Relaxed structures from a DFT study of an adatom of Li on free-standing monolayer 2H-WSe2

They can include metastable forms and reference structures, such as a clean host or a free molecule. Learned potentials proposed many of the starting structures, and made any amorphous part.

A slab (LiSe72W36, charge +2, net moment 1 μB), relaxed in r2SCAN+rVV10:
109
Lattice="19.7951 0 0 -9.8975 17.143 0 0 0 19" pbc="T T F"
Se 0.001 1.904 7.01
Se 3.302 1.904 6.987
Se 6.596 1.905 6.974
Se 9.898 1.909 6.969
Se 13.2 1.905 6.974
Se 16.494 1.905 6.987
Se -1.649 4.756 6.982
Se 1.65 4.756 6.982
Se 4.95 4.762 6.976
Se 8.251 4.761 6.969
Se 11.545 4.761 6.969
Se 14.847 4.762 6.976
Se -3.302 7.616 6.971
Se 0.001 7.616 6.975
Se 3.303 7.616 6.971
Se 6.598 7.618 6.969
Se 9.898 7.622 6.968
Se 13.198 7.618 6.969
Se -4.95 10.479 6.97
Se -1.648 10.475 6.969
Se 1.649 10.475 6.969
Se 4.951 10.479 6.97
Se 8.252 10.476 6.976
Se 11.544 10.476 6.976
Se -6.602 13.334 6.985
Se -3.305 13.335 6.973
Se 0.001 13.337 6.969
Se 3.306 13.335 6.973
Se 6.603 13.334 6.985
Se 9.898 13.335 6.985
Se -8.251 16.191 7.009
Se -4.952 16.197 6.983
Se -1.649 16.191 6.972
Se 1.65 16.191 6.972
Se 4.953 16.197 6.983
Se 8.252 16.191 7.009
W 6.605 0.002 8.644
W 9.898 0.005 8.637
W 13.192 0.002 8.644
W 4.955 2.861 8.649
W 8.247 2.857 8.638
W 11.55 2.857 8.638
W 14.841 2.862 8.649
W -3.298 5.716 8.644
W 0 5.713 8.647
W 3.299 5.716 8.644
W 6.605 5.715 8.638
W 9.898 5.719 8.636
W 13.192 5.714 8.638
W -4.949 8.575 8.637
W -1.654 8.57 8.638
W 1.656 8.57 8.638
W 4.95 8.575 8.637
W 8.247 8.567 8.638
W 11.55 8.567 8.638
W -3.297 11.427 8.638
W 0 11.433 8.635
W 3.298 11.427 8.638
W 6.601 11.422 8.644
W 9.898 11.429 8.649
W 13.196 11.421 8.644
W -4.948 14.291 8.648
W -1.652 14.284 8.638
W 1.653 14.284 8.638
W 4.949 14.291 8.648
W 0.001 0.001 8.672
W 3.309 0.009 8.662
W 16.487 0.009 8.662
W 1.669 2.863 8.661
W 18.128 2.862 8.661
W 8.253 14.269 8.661
W 11.544 14.269 8.661
Se 0.001 1.939 10.324
Se 3.319 1.914 10.327
Se 6.607 1.906 10.312
Se 9.898 1.908 10.305
Se 13.189 1.906 10.312
Se 16.477 1.915 10.327
Se -1.655 4.777 10.318
Se 1.656 4.777 10.318
Se 4.957 4.772 10.31
Se 8.253 4.762 10.305
Se 11.543 4.763 10.305
Se 14.84 4.772 10.31
Se -3.303 7.623 10.307
Se 0.001 7.626 10.305
Se 3.304 7.623 10.307
Se 6.597 7.618 10.305
Se 9.898 7.619 10.306
Se 13.199 7.618 10.305
Se -4.944 10.475 10.307
Se -1.646 10.476 10.303
Se 1.647 10.476 10.303
Se 4.946 10.475 10.307
Se 8.248 10.465 10.31
Se 11.548 10.466 10.31
Se -6.587 13.318 10.315
Se -3.296 13.33 10.308
Se 0.001 13.335 10.304
Se 3.297 13.329 10.308
Se 6.588 13.319 10.315
Se 9.898 13.315 10.329
Se -8.22 16.173 10.326
Se -4.93 16.192 10.317
Se -1.642 16.189 10.306
Se 1.643 16.189 10.306
Se 4.932 16.192 10.318
Se 8.221 16.173 10.326
Li 0 0.003 12.032

A slab (LiSe72W36, charge +1), relaxed in r2SCAN+rVV10:
109
Lattice="19.7951 0 0 -9.8975 17.143 0 0 0 19" pbc="T T F"
Se 3.303 1.906 7.037
Se 6.599 1.906 7.028
Se 9.898 1.906 7.023
Se 13.197 1.906 7.028
Se 16.494 1.906 7.036
Se -1.651 4.758 7.035
Se 1.653 4.758 7.035
Se 4.951 4.761 7.029
Se 8.249 4.762 7.023
Se 11.547 4.762 7.022
Se 14.845 4.761 7.028
Se -3.3 7.618 7.024
Se 0.001 7.615 7.027
Se 3.301 7.618 7.024
Se 6.6 7.618 7.023
Se 9.898 7.618 7.023
Se 13.196 7.618 7.023
Se -4.95 10.476 7.024
Se -1.65 10.476 7.023
Se 1.651 10.475 7.023
Se 4.951 10.475 7.024
Se 8.25 10.475 7.028
Se 11.546 10.475 7.028
Se -6.602 13.333 7.035
Se -3.302 13.335 7.027
Se 0 13.334 7.023
Se 3.303 13.335 7.027
Se 6.603 13.333 7.034
Se 9.898 13.33 7.037
Se -4.95 16.194 7.035
Se -1.65 16.192 7.024
Se 1.65 16.192 7.024
Se 4.951 16.194 7.034
Se 0.001 1.902 7.061
Se -8.249 16.191 7.061
Se 8.251 16.191 7.06
W 0 0 8.723
W 3.313 0.012 8.71
W 6.604 0.002 8.695
W 9.898 0.001 8.689
W 13.192 0.002 8.694
W 16.483 0.012 8.709
W 1.667 2.862 8.71
W 4.954 2.86 8.7
W 8.251 2.859 8.691
W 11.545 2.859 8.69
W 14.842 2.86 8.699
W 18.129 2.862 8.71
W 0.001 5.712 8.698
W 3.304 5.717 8.695
W 6.602 5.715 8.691
W 9.898 5.714 8.689
W 13.194 5.715 8.69
W 16.492 5.717 8.695
W -4.95 8.57 8.689
W -1.65 8.571 8.69
W 1.651 8.571 8.69
W 4.951 8.57 8.69
W 8.249 8.568 8.691
W 11.547 8.568 8.691
W -3.299 11.427 8.69
W 0.001 11.428 8.688
W 3.3 11.427 8.69
W 6.598 11.423 8.695
W 9.898 11.423 8.7
W 13.198 11.423 8.695
W -4.95 14.286 8.698
W -1.649 14.287 8.69
W 1.65 14.287 8.689
W 4.951 14.286 8.698
W 8.252 14.268 8.71
W 11.544 14.268 8.71
Se 0 1.944 10.371
Se 3.317 1.915 10.377
Se 6.609 1.907 10.361
Se 9.898 1.905 10.356
Se 13.187 1.907 10.36
Se 16.479 1.915 10.376
Se -1.657 4.777 10.366
Se 1.658 4.777 10.366
Se 4.957 4.769 10.361
Se 8.251 4.763 10.357
Se 11.545 4.763 10.356
Se 14.84 4.769 10.36
Se -3.301 7.624 10.357
Se 0.001 7.624 10.357
Se 3.302 7.624 10.357
Se 6.6 7.618 10.356
Se 9.898 7.616 10.356
Se 13.196 7.618 10.356
Se -4.945 10.472 10.357
Se -1.648 10.476 10.355
Se 1.649 10.477 10.354
Se 4.946 10.472 10.357
Se 8.246 10.466 10.361
Se 11.55 10.466 10.361
Se -6.588 13.318 10.366
Se -3.294 13.331 10.357
Se 0.001 13.332 10.354
Se 3.296 13.331 10.357
Se 6.589 13.318 10.365
Se 9.898 13.313 10.376
Se -8.213 16.17 10.372
Se -4.93 16.19 10.366
Se -1.644 16.19 10.357
Se 1.645 16.19 10.357
Se 4.931 16.189 10.365
Se 8.214 16.17 10.371
Li 0 0 11.978

A slab (LiSe72W36, charge +1), relaxed in r2SCAN+rVV10:
109
Lattice="19.7951 0 0 -9.8975 17.143 0 0 0 19" pbc="T T F"
Se 0.006 1.908 6.982
Se 3.301 1.909 6.966
Se 6.6 1.906 6.958
Se 9.898 1.906 6.958
Se 13.196 1.909 6.965
Se 16.492 1.908 6.982
Se -1.649 4.761 6.968
Se 1.654 4.761 6.966
Se 4.951 4.762 6.96
Se 8.249 4.763 6.957
Se 11.547 4.763 6.96
Se 14.843 4.761 6.966
Se -3.3 7.616 6.961
Se 0.002 7.616 6.961
Se 3.301 7.618 6.958
Se 6.6 7.618 6.956
Se 9.898 7.618 6.957
Se 13.196 7.619 6.958
Se -4.949 10.475 6.957
Se -1.649 10.475 6.957
Se 1.651 10.475 6.957
Se 4.951 10.475 6.958
Se 8.249 10.474 6.959
Se 11.547 10.475 6.958
Se -6.6 13.333 6.961
Se -3.3 13.334 6.957
Se 0.002 13.334 6.956
Se 3.302 13.333 6.96
Se 6.602 13.33 6.965
Se 9.896 13.33 6.966
Se -8.248 16.191 6.968
Se -4.95 16.193 6.961
Se -1.649 16.192 6.957
Se 1.652 16.193 6.96
Se 4.95 16.191 6.967
Se 8.249 16.185 6.981
W 3.302 0.002 8.632
W 6.6 0.001 8.624
W 9.897 0.001 8.624
W 13.196 0.002 8.631
W -1.649 2.867 8.638
W 1.666 2.866 8.64
W 4.954 2.859 8.628
W 8.249 2.859 8.624
W 11.543 2.859 8.628
W 14.831 2.866 8.639
W 0.004 5.714 8.632
W 3.304 5.717 8.628
W 6.601 5.715 8.624
W 9.897 5.715 8.624
W 13.193 5.717 8.628
W 16.494 5.714 8.632
W -4.95 8.571 8.624
W -1.649 8.571 8.625
W 1.653 8.571 8.624
W 4.951 8.57 8.623
W 8.249 8.569 8.624
W 11.546 8.57 8.624
W -6.598 11.427 8.624
W -3.299 11.428 8.622
W 0.001 11.428 8.621
W 3.301 11.427 8.623
W 6.599 11.423 8.627
W 9.899 11.423 8.628
W -4.948 14.286 8.624
W -1.649 14.286 8.622
W 1.651 14.286 8.623
W 4.951 14.283 8.63
W 8.249 14.268 8.639
W 11.547 14.283 8.631
W -9.888 17.138 8.638
W 6.591 17.138 8.637
Se 0.015 1.913 10.298
Se 3.317 1.906 10.299
Se 6.605 1.905 10.291
Se 9.893 1.905 10.291
Se 13.18 1.906 10.299
Se 16.482 1.913 10.298
Se -1.649 4.775 10.299
Se 1.66 4.776 10.299
Se 4.956 4.765 10.293
Se 8.249 4.763 10.29
Se 11.542 4.765 10.293
Se 14.837 4.775 10.299
Se -3.3 7.625 10.292
Se 0.003 7.625 10.292
Se 3.303 7.623 10.291
Se 6.6 7.619 10.29
Se 9.897 7.618 10.29
Se 13.194 7.623 10.291
Se -4.947 10.477 10.289
Se -1.649 10.478 10.288
Se 1.65 10.477 10.288
Se 4.947 10.472 10.291
Se 8.249 10.469 10.293
Se 11.55 10.471 10.291
Se -6.593 13.329 10.292
Se -3.297 13.333 10.288
Se 0 13.333 10.287
Se 3.296 13.329 10.291
Se 6.592 13.318 10.298
Se 9.905 13.318 10.299
Se -8.235 16.183 10.299
Se -4.942 16.189 10.291
Se -1.649 16.189 10.289
Se 1.645 16.189 10.291
Se 4.937 16.183 10.298
Se 8.248 16.174 10.298
Li 18.144 0.954 12.044

A slab (LiSe72W36, net moment 1 μB), relaxed in r2SCAN+rVV10:
109
Lattice="19.7951 0 0 -9.8975 17.143 0 0 0 19" pbc="T T F"
Se 0.003 1.909 7.044
Se 3.301 1.908 7.02
Se 6.598 1.905 7.014
Se 9.895 1.906 7.014
Se 13.191 1.907 7.023
Se 16.488 1.907 7.04
Se -1.651 4.763 7.024
Se 1.653 4.763 7.021
Se 4.949 4.763 7.015
Se 8.246 4.763 7.011
Se 11.544 4.762 7.013
Se 14.841 4.764 7.022
Se -3.302 7.617 7.017
Se -0.001 7.618 7.018
Se 3.298 7.62 7.014
Se 6.597 7.618 7.011
Se 9.895 7.619 7.012
Se 13.193 7.619 7.014
Se -4.95 10.476 7.012
Se -1.652 10.476 7.013
Se 1.648 10.475 7.012
Se 4.947 10.475 7.013
Se 8.246 10.474 7.014
Se 11.545 10.475 7.014
Se -6.602 13.333 7.017
Se -3.301 13.333 7.013
Se -0.001 13.334 7.013
Se 3.298 13.333 7.018
Se 6.598 13.328 7.022
Se 9.895 13.329 7.02
Se -8.248 16.19 7.025
Se -4.951 16.192 7.017
Se -1.651 16.19 7.012
Se 1.648 16.192 7.017
Se 4.947 16.19 7.023
Se 8.244 16.184 7.042
W 3.301 0.004 8.685
W 6.6 -0.001 8.677
W 9.892 0.001 8.677
W -1.657 2.874 8.693
W 1.672 2.87 8.691
W 4.952 2.86 8.68
W 8.246 2.859 8.676
W 11.538 2.862 8.681
W 14.826 2.869 8.691
W -3.302 5.716 8.685
W 0.002 5.715 8.685
W 3.303 5.718 8.681
W 6.598 5.715 8.676
W 9.895 5.714 8.676
W 13.188 5.717 8.681
W -1.653 8.573 8.678
W 1.65 8.574 8.677
W 4.949 8.57 8.676
W 8.245 8.57 8.676
W 11.543 8.57 8.676
W 14.843 8.574 8.678
W -6.598 11.426 8.677
W -3.302 11.428 8.676
W -0.001 11.428 8.676
W 3.297 11.425 8.677
W 6.596 11.419 8.681
W 9.895 11.422 8.681
W -4.95 14.285 8.678
W -1.652 14.287 8.676
W 1.646 14.286 8.678
W 4.946 14.284 8.685
W 8.248 14.261 8.691
W 11.544 14.281 8.685
W -9.887 17.132 8.692
W 3.296 17.14 8.685
W 6.581 17.136 8.693
Se 0.02 1.919 10.342
Se 6.603 1.904 10.341
Se 9.89 1.905 10.341
Se 13.175 1.906 10.347
Se 16.472 1.916 10.349
Se 1.66 4.778 10.35
Se 4.954 4.766 10.342
Se 8.246 4.763 10.34
Se 11.539 4.765 10.344
Se 14.834 4.779 10.349
Se -3.303 7.625 10.342
Se 0 7.626 10.341
Se 3.3 7.624 10.341
Se 6.598 7.618 10.34
Se 9.895 7.618 10.339
Se 13.191 7.623 10.341
Se -4.949 10.477 10.341
Se -1.652 10.478 10.339
Se 1.647 10.476 10.341
Se 4.944 10.471 10.342
Se 8.246 10.468 10.343
Se 11.548 10.471 10.341
Se -6.596 13.328 10.342
Se -3.299 13.332 10.339
Se -0.004 13.332 10.339
Se 3.292 13.328 10.342
Se 6.589 13.315 10.348
Se 9.904 13.316 10.35
Se -4.944 16.189 10.342
Se -1.652 16.189 10.341
Se 1.641 16.188 10.342
Se 8.243 16.165 10.346
Se 3.317 1.907 10.35
Se -1.651 4.778 10.352
Se -8.235 16.182 10.351
Se 4.933 16.182 10.353
Li 18.159 0.953 11.989

A slab (LiSe72W36, net moment 1 μB), relaxed in r2SCAN+rVV10:
109
Lattice="19.7951 0 0 -9.8975 17.143 0 0 0 19" pbc="T T F"
Se 0.007 1.908 7.041
Se 3.304 1.908 7.028
Se 6.6 1.906 7.018
Se 9.896 1.905 7.02
Se 13.192 1.907 7.021
Se 16.492 1.91 7.047
Se -1.649 4.762 7.027
Se 1.655 4.764 7.028
Se 4.952 4.763 7.018
Se 8.249 4.763 7.017
Se 11.545 4.763 7.019
Se 14.842 4.762 7.026
Se -3.3 7.618 7.021
Se 0.001 7.618 7.022
Se 3.301 7.619 7.018
Se 6.6 7.619 7.017
Se 9.897 7.618 7.015
Se 13.196 7.62 7.018
Se -4.949 10.476 7.016
Se -1.649 10.475 7.017
Se 1.65 10.476 7.017
Se 4.949 10.474 7.02
Se 8.249 10.473 7.019
Se 11.548 10.475 7.018
Se -6.599 13.332 7.021
Se -3.299 13.334 7.017
Se 0 13.333 7.016
Se 3.302 13.333 7.023
Se 6.599 13.327 7.021
Se 9.896 13.328 7.026
Se -8.246 16.19 7.027
Se -4.949 16.191 7.022
Se -1.649 16.19 7.017
Se 1.651 16.192 7.023
Se 4.948 16.189 7.029
Se 8.251 16.184 7.048
W 0.019 -0.001 8.696
W 6.602 0.002 8.682
W 9.895 -0.001 8.682
W 13.195 0.006 8.689
W -1.64 2.873 8.695
W 1.665 2.866 8.696
W 4.958 2.863 8.686
W 8.246 2.859 8.681
W 11.545 2.859 8.685
W 14.819 2.867 8.694
W -3.3 5.717 8.689
W 0 5.716 8.689
W 3.309 5.719 8.686
W 6.599 5.714 8.681
W 9.897 5.717 8.681
W 13.191 5.719 8.685
W -4.95 8.574 8.681
W -1.651 8.572 8.682
W 1.653 8.573 8.682
W 4.95 8.569 8.681
W 8.251 8.568 8.681
W 11.544 8.569 8.681
W -6.596 11.426 8.682
W -3.3 11.427 8.68
W 0.001 11.429 8.68
W 3.297 11.426 8.682
W 6.599 11.424 8.685
W 9.899 11.42 8.685
W -8.245 14.284 8.689
W -4.948 14.284 8.682
W -1.648 14.286 8.68
W 1.646 14.283 8.682
W 4.954 14.28 8.689
W 8.243 14.257 8.694
W -6.596 17.141 8.689
W 6.585 17.135 8.696
Se 6.605 1.905 10.347
Se 9.892 1.904 10.345
Se 16.476 1.92 10.345
Se 4.956 4.766 10.35
Se 8.249 4.763 10.345
Se 11.541 4.766 10.347
Se -3.301 7.626 10.346
Se 0.002 7.626 10.346
Se 3.303 7.624 10.347
Se 6.6 7.619 10.344
Se 9.897 7.618 10.346
Se 13.195 7.624 10.345
Se -4.947 10.476 10.345
Se -1.649 10.478 10.343
Se 1.648 10.477 10.345
Se 4.946 10.471 10.345
Se 8.249 10.468 10.347
Se 11.551 10.471 10.345
Se -6.593 13.327 10.347
Se -3.297 13.332 10.343
Se -0.002 13.331 10.345
Se 3.296 13.329 10.345
Se -4.941 16.188 10.346
Se -1.649 16.188 10.345
Se 1.644 16.189 10.345
Se 8.252 16.165 10.347
Se 0.023 1.917 10.354
Se 3.32 1.906 10.351
Se 13.177 1.907 10.356
Se -1.649 4.778 10.356
Se 1.661 4.778 10.352
Se 14.835 4.776 10.352
Se 6.59 13.314 10.357
Se 9.905 13.316 10.351
Se -8.234 16.183 10.357
Se 4.935 16.182 10.354
Li 18.127 0.94 11.985

A slab (LiSe72W36, net moment 1 μB), relaxed in r2SCAN+rVV10:
109
Lattice="19.7951 0 0 -9.8975 17.143 0 0 0 19" pbc="T T F"
Se 0.003 1.902 7.113
Se 3.308 1.906 7.075
Se 6.603 1.905 7.077
Se 9.901 1.903 7.066
Se 13.199 1.905 7.077
Se 16.493 1.906 7.075
Se -1.648 4.756 7.083
Se 1.655 4.756 7.083
Se 4.955 4.759 7.077
Se 8.252 4.76 7.068
Se 11.55 4.76 7.068
Se 14.847 4.76 7.077
Se -3.296 7.617 7.071
Se 0.003 7.615 7.071
Se 3.303 7.617 7.071
Se 6.603 7.616 7.066
Se 9.901 7.616 7.068
Se 13.199 7.616 7.066
Se -4.945 10.474 7.071
Se -1.647 10.474 7.069
Se 1.653 10.474 7.069
Se 4.952 10.473 7.07
Se 8.253 10.472 7.077
Se 11.549 10.472 7.077
Se -6.599 13.331 7.084
Se -3.297 13.332 7.071
Se 0.003 13.332 7.069
Se 3.304 13.332 7.071
Se 6.606 13.331 7.083
Se 9.901 13.324 7.075
Se -8.245 16.189 7.113
Se -4.948 16.192 7.083
Se -1.646 16.188 7.071
Se 1.652 16.188 7.071
Se 4.954 16.192 7.083
Se 8.253 16.189 7.113
W 9.901 0.002 8.733
W 4.952 2.854 8.744
W 8.258 2.858 8.734
W 11.543 2.857 8.734
W 14.85 2.855 8.744
W -3.3 5.718 8.738
W 0.003 5.718 8.742
W 3.306 5.718 8.738
W 6.608 5.717 8.734
W 9.901 5.712 8.732
W 13.194 5.717 8.734
W -1.644 8.57 8.734
W 1.651 8.57 8.734
W 4.956 8.567 8.733
W 8.25 8.561 8.734
W 11.552 8.562 8.734
W 14.845 8.567 8.733
W -6.592 11.42 8.738
W -3.294 11.428 8.734
W 0.003 11.426 8.732
W 3.301 11.428 8.734
W 6.598 11.42 8.738
W 9.901 11.427 8.744
W -4.94 14.281 8.743
W -1.647 14.281 8.734
W 1.653 14.281 8.734
W 4.947 14.28 8.742
W -3.289 17.141 8.738
W 3.296 17.141 8.738
W 3.32 0.024 8.754
W 16.481 0.024 8.753
W 1.685 2.857 8.754
W 18.117 2.857 8.753
W 8.265 14.255 8.753
W 11.536 14.255 8.754
W -9.894 17.141 8.772
Se 3.324 1.915 10.427
Se 6.613 1.905 10.4
Se 9.901 1.903 10.4
Se 13.189 1.905 10.4
Se 16.478 1.914 10.427
Se 0.004 1.952 10.411
Se -1.655 4.775 10.405
Se 1.661 4.776 10.405
Se 4.96 4.768 10.4
Se 8.254 4.761 10.398
Se 11.548 4.761 10.398
Se 14.841 4.768 10.4
Se -3.297 7.623 10.398
Se 0.003 7.624 10.401
Se 3.304 7.623 10.398
Se 6.602 7.616 10.4
Se 9.901 7.614 10.398
Se 13.199 7.616 10.4
Se -4.941 10.47 10.398
Se -1.645 10.475 10.397
Se 1.652 10.475 10.396
Se 4.947 10.47 10.398
Se 8.248 10.463 10.4
Se 11.554 10.463 10.4
Se -6.586 13.316 10.405
Se -3.289 13.327 10.402
Se 0.003 13.33 10.396
Se 3.296 13.327 10.401
Se 6.592 13.316 10.405
Se 9.901 13.307 10.427
Se -8.201 16.163 10.411
Se -4.927 16.187 10.405
Se -1.64 16.186 10.398
Se 1.647 16.186 10.398
Se 4.934 16.187 10.405
Se 8.208 16.163 10.41
Li 0.002 -0.001 11.934

A slab (LiSe72W36, charge +1), relaxed in HSE06:
109
Lattice="19.7233 0 0 -9.8616 17.0809 0 0 0 19" pbc="T T F"
Se 6.575 1.9 7.048
Se 9.862 1.899 7.042
Se 13.15 1.9 7.048
Se 4.932 4.743 7.048
Se 8.219 4.745 7.042
Se 11.505 4.745 7.042
Se 14.791 4.744 7.048
Se -3.288 7.591 7.044
Se 0 7.587 7.047
Se 3.288 7.59 7.044
Se 6.575 7.59 7.042
Se 9.861 7.591 7.042
Se 13.148 7.591 7.042
Se -4.933 10.438 7.044
Se -1.645 10.438 7.043
Se 1.644 10.438 7.043
Se 4.932 10.438 7.044
Se 8.219 10.437 7.048
Se 11.503 10.437 7.048
Se -3.291 13.288 7.047
Se 0 13.286 7.042
Se 3.291 13.288 7.047
Se -1.644 16.134 7.044
Se 1.645 16.134 7.044
Se 0 1.894 7.085
Se 3.29 1.899 7.059
Se 16.435 1.9 7.059
Se -1.646 4.741 7.056
Se 1.646 4.74 7.056
Se -6.579 13.285 7.056
Se 6.58 13.285 7.056
Se 9.862 13.282 7.058
Se -8.221 16.133 7.085
Se -4.933 16.136 7.056
Se 4.935 16.136 7.057
Se 8.222 16.133 7.085
W 0 0 8.746
W 3.3 0.012 8.729
W 6.58 0.002 8.711
W 9.862 0.002 8.705
W 13.145 0.002 8.711
W 16.424 0.012 8.729
W 4.936 2.849 8.717
W 8.221 2.849 8.706
W 11.504 2.849 8.706
W 1.661 2.852 8.729
W 14.788 2.85 8.717
W 18.064 2.852 8.729
W 0 5.692 8.716
W 3.292 5.697 8.711
W 6.578 5.694 8.706
W 9.862 5.693 8.704
W 13.146 5.695 8.706
W 16.432 5.697 8.711
W -4.932 8.54 8.705
W -1.645 8.54 8.706
W 1.645 8.54 8.706
W 4.932 8.539 8.705
W 8.219 8.537 8.706
W 11.504 8.537 8.706
W -3.288 11.387 8.706
W 0 11.387 8.704
W 3.288 11.386 8.706
W 6.574 11.382 8.711
W 9.861 11.381 8.717
W 13.149 11.382 8.711
W -4.932 14.235 8.716
W -1.643 14.235 8.706
W 1.643 14.235 8.706
W 4.933 14.235 8.716
W 8.223 14.216 8.729
W 11.502 14.216 8.729
Se 0.001 1.94 10.387
Se 3.306 1.909 10.391
Se 6.586 1.9 10.374
Se 9.862 1.899 10.368
Se 13.139 1.901 10.374
Se 16.418 1.909 10.391
Se 8.221 4.746 10.368
Se 11.503 4.746 10.368
Se -1.652 4.762 10.38
Se 1.652 4.762 10.38
Se 4.939 4.752 10.373
Se 14.785 4.753 10.374
Se -3.29 7.597 10.37
Se 0 7.597 10.37
Se 3.289 7.597 10.37
Se 6.575 7.591 10.368
Se 9.861 7.588 10.368
Se 13.148 7.591 10.368
Se -4.928 10.434 10.37
Se -1.643 10.439 10.367
Se 1.643 10.439 10.367
Se 4.927 10.433 10.37
Se 8.215 10.427 10.374
Se 11.508 10.427 10.374
Se -6.564 13.269 10.38
Se -3.282 13.283 10.37
Se 0 13.284 10.367
Se 3.283 13.282 10.37
Se 6.564 13.268 10.38
Se 9.862 13.263 10.391
Se -8.181 16.11 10.387
Se -4.911 16.131 10.38
Se -1.637 16.131 10.37
Se 1.639 16.131 10.37
Se 4.912 16.131 10.379
Se 8.181 16.11 10.388
Li 0.001 -0.001 11.958

A slab (LiSe72W36, charge +1), relaxed in HSE06:
109
Lattice="19.7233 0 0 -9.8616 17.0809 0 0 0 19" pbc="T T F"
Se 0.005 1.9 6.999
Se 3.288 1.902 6.982
Se 6.575 1.899 6.973
Se 9.861 1.899 6.973
Se 13.148 1.902 6.982
Se 16.431 1.901 6.999
Se -1.644 4.743 6.984
Se 1.647 4.743 6.982
Se 4.932 4.745 6.974
Se 8.218 4.746 6.971
Se 11.504 4.745 6.974
Se 14.789 4.743 6.982
Se -3.288 7.589 6.976
Se 0.001 7.588 6.976
Se 3.289 7.591 6.973
Se 6.575 7.591 6.971
Se 9.861 7.591 6.971
Se 13.147 7.591 6.973
Se -4.932 10.438 6.971
Se -1.643 10.437 6.971
Se 1.645 10.438 6.971
Se 4.932 10.438 6.973
Se 8.218 10.437 6.974
Se 11.504 10.437 6.973
Se -6.577 13.285 6.976
Se -3.288 13.286 6.971
Se 0.001 13.286 6.971
Se 3.29 13.286 6.976
Se 6.578 13.283 6.982
Se 9.858 13.282 6.982
Se -8.219 16.132 6.984
Se -4.933 16.134 6.976
Se -1.644 16.133 6.971
Se 1.646 16.134 6.976
Se 4.932 16.133 6.985
Se 8.218 16.126 6.999
W 3.289 0.002 8.644
W 6.576 0.001 8.635
W 9.86 0.001 8.635
W 13.147 0.002 8.644
W 4.936 2.849 8.64
W 8.218 2.849 8.634
W 11.5 2.849 8.639
W 0.003 5.694 8.644
W 3.291 5.697 8.64
W 6.576 5.695 8.635
W 9.86 5.694 8.635
W 13.145 5.697 8.639
W 16.433 5.694 8.643
W -4.933 8.541 8.635
W -1.643 8.54 8.635
W 1.646 8.541 8.635
W 4.932 8.54 8.634
W 8.218 8.539 8.635
W 11.504 8.54 8.634
W -6.575 11.385 8.635
W -3.287 11.387 8.632
W 0 11.387 8.633
W 3.288 11.386 8.635
W 6.574 11.382 8.64
W 9.862 11.382 8.64
W -4.931 14.234 8.635
W -1.644 14.234 8.632
W 1.644 14.234 8.636
W 4.932 14.231 8.644
W 11.504 14.231 8.644
W -1.643 2.856 8.652
W 1.659 2.855 8.653
W 14.777 2.855 8.653
W 8.218 14.217 8.653
W -9.853 17.076 8.652
W 6.567 17.076 8.652
Se 0.015 1.906 10.308
Se 3.305 1.899 10.308
Se 6.58 1.898 10.299
Se 9.856 1.898 10.299
Se 13.131 1.899 10.308
Se 16.422 1.906 10.308
Se 4.937 4.748 10.3
Se 8.218 4.746 10.297
Se 11.499 4.748 10.3
Se -1.644 4.759 10.308
Se 1.654 4.76 10.308
Se 14.782 4.76 10.308
Se -3.289 7.598 10.299
Se 0.002 7.598 10.299
Se 3.29 7.596 10.299
Se 6.575 7.591 10.297
Se 9.861 7.591 10.297
Se 13.146 7.596 10.299
Se -4.929 10.439 10.296
Se -1.644 10.44 10.295
Se 1.642 10.439 10.296
Se 4.928 10.433 10.299
Se 8.218 10.431 10.301
Se 11.508 10.433 10.299
Se -6.569 13.28 10.299
Se -3.286 13.284 10.295
Se -0.002 13.284 10.295
Se 3.282 13.28 10.3
Se 6.567 13.269 10.308
Se 9.87 13.269 10.308
Se -8.205 16.124 10.309
Se -4.924 16.13 10.299
Se -1.644 16.13 10.296
Se 1.637 16.13 10.3
Se 4.918 16.125 10.308
Se 8.218 16.115 10.308
Li 18.078 0.95 12.029
